Relaxed structures from a DFT study of Sb on Ru's site in Ru (P63/mmc)

They can include metastable forms and reference structures, such as a clean host or a free molecule. Learned potentials proposed many of the starting structures, and made any amorphous part.

A periodic cell (Ru215Sb), relaxed in r2SCAN:
216
Lattice="12.1703 -7.0265 0 0 -14.0531 0 0 0 -17.0541" pbc="T T T"
Ru 8.113 -17.175 -15.988
Ru 10.777 -17.13 -15.988
Ru 4.054 -14.832 -15.988
Ru 6.761 -14.834 -15.988
Ru 9.471 -14.837 -15.988
Sb 0 -12.492 -15.988
Ru 2.765 -12.479 -15.988
Ru 5.403 -12.495 -15.988
Ru 8.114 -12.492 -15.988
Ru 10.818 -12.492 -15.988
Ru 1.393 -10.103 -15.988
Ru 4.058 -10.149 -15.988
Ru 6.762 -10.149 -15.988
Ru 9.466 -10.143 -15.988
Ru 10.799 -7.866 -15.988
Ru 0 -7.811 -15.988
Ru 2.699 -7.811 -15.988
Ru 5.409 -7.807 -15.988
Ru 8.117 -7.805 -15.988
Ru 1.352 -5.465 -15.988
Ru 4.057 -5.465 -15.988
Ru 6.767 -5.468 -15.988
Ru 9.405 -5.453 -15.988
Ru 0 -3.124 -15.988
Ru 2.704 -3.116 -15.988
Ru 5.409 -3.123 -15.988
Ru 1.372 -0.839 -15.988
Ru 5.408 -15.614 -13.857
Ru 8.112 -15.614 -13.853
Ru 6.766 -13.272 -13.857
Ru 9.463 -13.268 -13.857
Ru 5.41 -10.929 -13.853
Ru 8.111 -10.935 -13.857
Ru 10.818 -10.932 -13.853
Ru 4.058 -8.587 -13.853
Ru 6.763 -8.587 -13.857
Ru 0 -6.247 -13.857
Ru 2.707 -6.241 -13.857
Ru 5.404 -6.246 -13.857
Ru 1.352 -3.905 -13.853
Ru 4.059 -3.908 -13.857
Ru 6.76 -3.903 -13.853
Ru 9.464 -17.956 -13.847
Ru 10.813 -15.609 -13.847
Ru 1.381 -13.289 -13.792
Ru 4.064 -13.271 -13.847
Ru 0 -10.897 -13.792
Ru 2.706 -10.929 -13.847
Ru 1.357 -8.583 -13.847
Ru 9.464 -8.595 -13.847
Ru 10.789 -6.263 -13.792
Ru 8.107 -6.244 -13.847
Ru 0 -1.564 -13.847
Ru 2.707 -1.568 -13.847
Ru 8.114 -17.176 -11.724
Ru 10.808 -17.168 -11.706
Ru 4.058 -14.835 -11.722
Ru 6.76 -14.834 -11.725
Ru 9.464 -14.83 -11.721
Ru 0 -12.492 -11.724
Ru 2.716 -12.487 -11.706
Ru 5.414 -12.492 -11.721
Ru 8.114 -12.492 -11.725
Ru 10.819 -12.493 -11.725
Ru 9.463 -10.153 -11.721
Ru 1.362 -10.142 -11.706
Ru 4.056 -10.15 -11.724
Ru 6.762 -10.148 -11.725
Ru 0 -7.806 -11.722
Ru 2.706 -7.803 -11.721
Ru 5.411 -7.808 -11.725
Ru 8.112 -7.808 -11.722
Ru 10.816 -7.82 -11.706
Ru 1.351 -5.466 -11.725
Ru 4.057 -5.465 -11.725
Ru 6.757 -5.465 -11.721
Ru 9.454 -5.46 -11.706
Ru 0 -3.122 -11.724
Ru 2.707 -3.127 -11.721
Ru 5.409 -3.121 -11.725
Ru 1.354 -0.793 -11.706
Ru 9.465 -17.956 -9.594
Ru 5.41 -15.615 -9.591
Ru 8.113 -15.614 -9.592
Ru 10.816 -15.611 -9.588
Ru 1.353 -13.273 -9.59
Ru 4.061 -13.272 -9.588
Ru 6.763 -13.274 -9.592
Ru 9.466 -13.271 -9.592
Ru 0 -10.929 -9.59
Ru 2.705 -10.93 -9.594
Ru 5.41 -10.93 -9.592
Ru 8.112 -10.931 -9.592
Ru 10.818 -10.931 -9.592
Ru 1.355 -8.584 -9.588
Ru 4.057 -8.588 -9.592
Ru 6.761 -8.588 -9.591
Ru 9.464 -8.592 -9.588
Ru 0 -6.245 -9.591
Ru 2.704 -6.244 -9.592
Ru 5.408 -6.247 -9.592
Ru 8.109 -6.246 -9.588
Ru 10.817 -6.247 -9.59
Ru 1.352 -3.904 -9.592
Ru 4.059 -3.904 -9.592
Ru 6.761 -3.903 -9.592
Ru 0 -1.562 -9.594
Ru 2.707 -1.565 -9.588
Ru 8.114 -17.176 -7.461
Ru 10.817 -17.175 -7.461
Ru 4.059 -14.835 -7.461
Ru 6.761 -14.835 -7.461
Ru 9.465 -14.833 -7.461
Ru 0 -12.492 -7.461
Ru 2.706 -12.491 -7.461
Ru 5.41 -12.492 -7.461
Ru 8.114 -12.492 -7.461
Ru 10.819 -12.491 -7.461
Ru 9.465 -10.151 -7.461
Ru 1.354 -10.149 -7.461
Ru 4.056 -10.15 -7.461
Ru 6.761 -10.149 -7.461
Ru 0 -7.805 -7.461
Ru 2.705 -7.806 -7.461
Ru 5.409 -7.808 -7.461
Ru 8.112 -7.808 -7.461
Ru 10.818 -7.809 -7.461
Ru 1.351 -5.465 -7.461
Ru 4.057 -5.465 -7.461
Ru 6.76 -5.465 -7.461
Ru 9.465 -5.464 -7.461
Ru 0 -3.122 -7.461
Ru 2.705 -3.124 -7.461
Ru 5.41 -3.122 -7.461
Ru 1.352 -0.782 -7.461
Ru 9.465 -17.956 -5.329
Ru 5.41 -15.615 -5.331
Ru 8.113 -15.614 -5.33
Ru 10.816 -15.611 -5.335
Ru 1.353 -13.273 -5.332
Ru 4.061 -13.272 -5.335
Ru 6.763 -13.274 -5.331
Ru 9.466 -13.271 -5.331
Ru 0 -10.929 -5.332
Ru 2.705 -10.93 -5.329
Ru 5.41 -10.93 -5.33
Ru 8.112 -10.931 -5.331
Ru 10.818 -10.931 -5.33
Ru 1.355 -8.584 -5.335
Ru 4.057 -8.588 -5.33
Ru 6.761 -8.588 -5.331
Ru 9.464 -8.592 -5.335
Ru 0 -6.245 -5.331
Ru 2.704 -6.244 -5.331
Ru 5.408 -6.247 -5.331
Ru 8.109 -6.246 -5.335
Ru 10.817 -6.247 -5.332
Ru 1.352 -3.904 -5.33
Ru 4.059 -3.904 -5.331
Ru 6.761 -3.903 -5.33
Ru 0 -1.562 -5.329
Ru 2.707 -1.565 -5.335
Ru 8.114 -17.176 -3.199
Ru 10.808 -17.168 -3.216
Ru 4.058 -14.835 -3.201
Ru 6.76 -14.834 -3.198
Ru 9.464 -14.83 -3.201
Ru 0 -12.492 -3.199
Ru 2.716 -12.487 -3.216
Ru 5.414 -12.492 -3.201
Ru 8.114 -12.492 -3.197
Ru 10.819 -12.493 -3.198
Ru 9.463 -10.153 -3.201
Ru 1.362 -10.142 -3.216
Ru 4.056 -10.15 -3.199
Ru 6.762 -10.148 -3.198
Ru 0 -7.806 -3.201
Ru 2.706 -7.803 -3.201
Ru 5.411 -7.808 -3.198
Ru 8.112 -7.808 -3.201
Ru 10.816 -7.82 -3.216
Ru 1.351 -5.466 -3.198
Ru 4.057 -5.465 -3.197
Ru 6.757 -5.465 -3.201
Ru 9.454 -5.46 -3.216
Ru 0 -3.122 -3.199
Ru 2.707 -3.127 -3.201
Ru 5.409 -3.121 -3.198
Ru 1.354 -0.793 -3.216
Ru 9.464 -17.956 -1.075
Ru 5.408 -15.614 -1.066
Ru 8.112 -15.614 -1.069
Ru 10.813 -15.609 -1.076
Ru 1.381 -13.289 -1.13
Ru 4.064 -13.271 -1.076
Ru 6.766 -13.272 -1.066
Ru 9.463 -13.268 -1.066
Ru 0 -10.897 -1.13
Ru 2.706 -10.929 -1.075
Ru 5.41 -10.929 -1.069
Ru 8.111 -10.935 -1.066
Ru 10.818 -10.932 -1.069
Ru 1.357 -8.583 -1.076
Ru 4.058 -8.587 -1.069
Ru 6.763 -8.587 -1.066
Ru 9.464 -8.595 -1.076
Ru 10.789 -6.263 -1.13
Ru 0 -6.247 -1.066
Ru 2.707 -6.241 -1.066
Ru 5.404 -6.246 -1.066
Ru 8.107 -6.244 -1.076
Ru 1.352 -3.905 -1.069
Ru 4.059 -3.908 -1.066
Ru 6.76 -3.903 -1.069
Ru 0 -1.564 -1.075
Ru 2.707 -1.568 -1.076
